Relaxed structures from a DFT study of PH3 adsorbed on α-cristobalite SiO2(101) with 4.9 single silanols per nm²

They can include metastable forms and reference structures, such as a clean host or a free molecule. Learned potentials proposed many of the starting structures, and made any amorphous part.

A slab (H19O64PSi32), relaxed in r2SCAN+rVV10 with the first 40 atoms held:
116
Lattice="12.8567 0 0 -2.0524 12.6918 0 0 0 25" pbc="T T F"
H 7.08 2.814 5
H 3.353 5.987 5
H -0.375 9.16 5
H 8.755 12.333 5
H 1.73 0.184 5.474
H 10.859 3.357 5.474
H 7.132 6.53 5.474
H 3.405 9.703 5.474
O 5.86 1.102 6.332
O 2.133 4.275 6.332
O 11.262 7.448 6.332
O 7.535 10.621 6.332
Si 6.589 2.542 6.355
Si 2.862 5.715 6.355
Si -0.866 8.888 6.355
Si 8.264 12.061 6.355
Si 2.254 0.294 6.843
O 9.267 0.518 6.773
Si 11.383 3.467 6.843
O 5.539 3.691 6.773
Si 7.656 6.64 6.843
O 1.812 6.864 6.773
Si 3.929 9.813 6.843
O 10.941 10.037 6.773
O 0 2.816 6.898
O 9.129 5.989 6.898
O 5.402 9.162 6.898
O 1.675 12.335 6.898
Si 5.232 0.017 7.345
O 2.383 1.84 7.29
Si 1.505 3.19 7.345
O 11.512 5.013 7.29
Si 10.634 6.363 7.345
O 7.785 8.186 7.29
Si 6.907 9.536 7.345
O 4.058 11.358 7.29
O 7.806 2.577 7.414
O 4.078 5.75 7.414
O 0.351 8.923 7.414
O 9.48 12.096 7.414
Si 9.107 1.72 7.852
O 10.408 2.676 7.863
Si 5.378 4.891 7.852
O 6.679 5.848 7.863
Si 1.65 8.064 7.852
O 2.952 9.02 7.864
Si 10.781 11.238 7.852
O -0.775 12.195 7.863
O 5.249 0.663 8.82
O 1.524 3.834 8.823
O 10.656 7.013 8.82
O 6.898 10.173 8.829
O 5.195 4.299 9.344
O 1.451 7.484 9.347
O 8.931 1.148 9.353
O 10.598 10.663 9.351
O 9.172 5.375 10.231
O 1.734 11.705 10.247
Si 4.571 0.43 10.26
O 0.061 2.19 10.251
Si 0.85 3.605 10.265
Si 9.974 6.781 10.258
O 5.448 8.561 10.311
Si 6.241 9.971 10.289
O 3.554 1.644 10.583
O -0.165 4.817 10.591
O 8.967 7.998 10.589
O 5.254 11.202 10.631
Si 9.402 1.389 10.884
Si 5.663 4.533 10.878
Si 1.931 7.699 10.88
Si 11.075 10.884 10.884
O 7.134 3.925 11.146
O 3.393 7.071 11.121
O -0.314 10.275 11.145
O 10.864 0.767 11.165
O 9.529 2.96 11.231
O 5.782 6.104 11.214
O 2.06 9.268 11.238
O -1.67 12.452 11.249
O 5.726 0.463 11.389
Si 12.415 1.14 11.385
O 2.008 3.626 11.395
Si 8.677 4.324 11.369
O 11.129 6.794 11.39
Si 4.932 7.466 11.399
O 7.43 9.992 11.39
Si 1.237 10.647 11.378
Si 3.333 2.762 11.737
Si -0.401 5.937 11.741
Si 8.742 9.117 11.738
O 8.339 0.639 11.846
O 4.605 3.755 11.827
O 0.867 6.934 11.833
O 10.018 10.109 11.835
Si 5.012 12.333 11.774
O 8.914 5.001 12.833
O 1.476 11.311 12.846
O -0.201 1.801 12.856
O 5.097 8.049 12.901
H 0.712 1.773 13.176
O 2.982 2.035 13.153
H 9.824 4.968 13.159
O -0.758 5.213 13.157
H 5.994 8.19 13.224
O 8.409 8.408 13.166
H 2.368 11.223 13.21
O 4.676 11.684 13.218
H 3.412 1.195 13.343
H -0.339 4.367 13.346
H 8.754 7.521 13.317
H 8.715 11.602 13.73
H 5.427 11.385 13.759
P 7.674 11.466 14.677
H 7.968 12.678 15.348
H 8.413 10.648 15.562

A slab (H19O64PSi32), relaxed in r2SCAN+rVV10 with the first 40 atoms held:
116
Lattice="12.8567 0 0 -2.0524 12.6918 0 0 0 25" pbc="T T F"
H 7.08 2.814 5
H 3.353 5.987 5
H -0.375 9.16 5
H 8.755 12.333 5
H 1.73 0.184 5.474
H 10.859 3.357 5.474
H 7.132 6.53 5.474
H 3.405 9.703 5.474
O 5.86 1.102 6.332
O 2.133 4.275 6.332
O 11.262 7.448 6.332
O 7.535 10.621 6.332
Si 6.589 2.542 6.355
Si 2.862 5.715 6.355
Si -0.866 8.888 6.355
Si 8.264 12.061 6.355
Si 2.254 0.294 6.843
O 9.267 0.518 6.773
Si 11.383 3.467 6.843
O 5.539 3.691 6.773
Si 7.656 6.64 6.843
O 1.812 6.864 6.773
Si 3.929 9.813 6.843
O 10.941 10.037 6.773
O 0 2.816 6.898
O 9.129 5.989 6.898
O 5.402 9.162 6.898
O 1.675 12.335 6.898
Si 5.232 0.017 7.345
O 2.383 1.84 7.29
Si 1.505 3.19 7.345
O 11.512 5.013 7.29
Si 10.634 6.363 7.345
O 7.785 8.186 7.29
Si 6.907 9.536 7.345
O 4.058 11.358 7.29
O 7.806 2.577 7.414
O 4.078 5.75 7.414
O 0.351 8.923 7.414
O 9.48 12.096 7.414
Si 9.101 1.718 7.851
O 10.408 2.669 7.865
Si 5.38 4.893 7.852
O 6.68 5.85 7.862
Si 1.651 8.065 7.855
O 2.953 9.02 7.863
Si 10.779 11.239 7.853
O -0.774 12.192 7.865
O 5.247 0.658 8.823
O 1.534 3.803 8.837
O 10.661 7.001 8.826
O 6.939 10.181 8.821
O 8.862 1.146 9.341
O 5.202 4.327 9.353
O 1.46 7.504 9.359
O 10.585 10.671 9.355
O 9.229 5.316 10.24
O 5.466 8.516 10.215
O 1.732 11.697 10.244
Si 4.579 0.42 10.267
O 0.037 2.187 10.277
Si 0.875 3.575 10.289
Si 9.998 6.742 10.268
Si 6.258 9.928 10.255
O 3.568 1.629 10.61
O -0.12 4.809 10.601
O 8.971 7.943 10.604
O 5.239 11.133 10.588
Si 9.365 1.328 10.869
Si 5.673 4.547 10.888
Si 1.932 7.716 10.896
Si 11.045 10.877 10.893
O 10.834 0.686 11.03
O 7.144 3.936 11.142
O 3.405 7.111 11.14
O -0.338 10.274 11.147
O 9.504 2.888 11.268
O 5.792 6.116 11.26
O 2.041 9.283 11.278
O -1.704 12.438 11.296
O 5.744 0.423 11.388
Si 12.352 1.119 11.37
O 2.026 3.573 11.423
Si 8.697 4.282 11.379
O 11.156 6.771 11.398
Si 4.953 7.488 11.366
O 7.412 9.931 11.39
Si 1.207 10.66 11.379
Si 8.734 9.069 11.745
Si 5.004 12.244 11.745
O 8.331 0.544 11.839
Si 3.375 2.743 11.78
O 4.61 3.785 11.829
Si -0.372 5.917 11.754
O 0.884 6.933 11.849
O 9.998 10.076 11.837
O 12.513 1.821 12.826
O 8.937 4.97 12.839
O 5.179 8.197 12.82
O 1.401 11.356 12.845
H 3.108 1.081 13.238
O 3.243 2.033 13.227
H 9.843 4.92 13.175
O -0.715 5.181 13.166
H 6.079 8.141 13.171
O 8.397 8.351 13.168
H 2.312 11.391 13.171
O 4.654 11.502 13.152
H -0.306 4.324 13.329
H 8.746 7.463 13.308
H 4.964 10.596 13.262
H -0.036 1.24 13.543
H -1.227 10.753 14.285
P -1.287 12.039 14.867
H -0.035 11.944 15.518
H 10.816 11.633 15.995

A slab (H19O64PSi32), relaxed in r2SCAN+rVV10 with the first 40 atoms held:
116
Lattice="12.8567 0 0 -2.0524 12.6918 0 0 0 25" pbc="T T F"
H 7.08 2.814 5
H 3.353 5.987 5
H -0.375 9.16 5
H 8.755 12.333 5
H 1.73 0.184 5.474
H 10.859 3.357 5.474
H 7.132 6.53 5.474
H 3.405 9.703 5.474
O 5.86 1.102 6.332
O 2.133 4.275 6.332
O 11.262 7.448 6.332
O 7.535 10.621 6.332
Si 6.589 2.542 6.355
Si 2.862 5.715 6.355
Si -0.866 8.888 6.355
Si 8.264 12.061 6.355
Si 2.254 0.294 6.843
O 9.267 0.518 6.773
Si 11.383 3.467 6.843
O 5.539 3.691 6.773
Si 7.656 6.64 6.843
O 1.812 6.864 6.773
Si 3.929 9.813 6.843
O 10.941 10.037 6.773
O 0 2.816 6.898
O 9.129 5.989 6.898
O 5.402 9.162 6.898
O 1.675 12.335 6.898
Si 5.232 0.017 7.345
O 2.383 1.84 7.29
Si 1.505 3.19 7.345
O 11.512 5.013 7.29
Si 10.634 6.363 7.345
O 7.785 8.186 7.29
Si 6.907 9.536 7.345
O 4.058 11.358 7.29
O 7.806 2.577 7.414
O 4.078 5.75 7.414
O 0.351 8.923 7.414
O 9.48 12.096 7.414
Si 9.107 1.72 7.852
O 10.408 2.677 7.863
Si 5.378 4.892 7.855
O 6.68 5.847 7.863
Si 1.65 8.066 7.853
O 2.953 9.019 7.865
Si 10.775 11.237 7.851
O -0.774 12.188 7.865
O 5.261 0.63 8.837
O 1.532 3.828 8.826
O 10.667 7.008 8.821
O 6.922 10.177 8.823
O 10.535 10.666 9.341
O 8.93 1.153 9.353
O 5.187 4.332 9.359
O 1.455 7.498 9.354
O 0.101 2.142 10.24
O 9.195 5.341 10.214
O 5.461 8.522 10.243
Si 4.603 0.401 10.29
Si 0.869 3.568 10.268
Si 9.986 6.754 10.255
Si 6.254 9.938 10.267
O 1.714 11.704 10.277
O 3.607 1.634 10.602
O -0.159 4.768 10.604
O 8.966 7.958 10.588
O 5.243 11.146 10.611
Si 9.401 1.373 10.888
Si 5.66 4.543 10.896
Si 1.915 7.703 10.893
Si 11.04 10.845 10.868
O -0.348 10.204 11.026
O 10.872 0.762 11.141
O 7.134 3.938 11.139
O 3.39 7.099 11.145
O 9.519 2.941 11.261
O 5.769 6.109 11.279
O 2.023 9.263 11.297
O -1.677 12.405 11.269
O 5.755 0.399 11.422
Si 12.425 1.108 11.379
O 2.027 3.597 11.398
Si 8.681 4.314 11.365
O 11.14 6.757 11.389
Si 4.935 7.486 11.378
O 7.42 9.941 11.387
Si 1.171 10.637 11.369
Si -0.395 5.895 11.745
Si 8.732 9.07 11.745
O 8.339 0.61 11.829
Si 3.356 2.743 11.755
O 4.612 3.759 11.848
O 0.87 6.901 11.836
O 10.007 10.061 11.838
Si 5.05 12.26 11.78
O -0.192 1.797 12.838
O 8.908 5.024 12.819
O 5.127 8.184 12.844
O 1.329 11.337 12.825
H 0.714 1.748 13.174
O 3.013 2.01 13.167
H 9.807 4.968 13.17
O -0.732 5.176 13.168
H 6.037 8.214 13.173
O 8.382 8.327 13.151
H 4.788 10.597 13.237
O 4.916 11.551 13.227
H 3.422 1.152 13.331
H -0.386 4.288 13.307
H 8.691 7.42 13.259
H 1.638 10.755 13.541
H 2.498 7.571 14.286
P 2.436 8.859 14.865
H 3.696 8.774 15.5
H 1.698 8.452 16.003
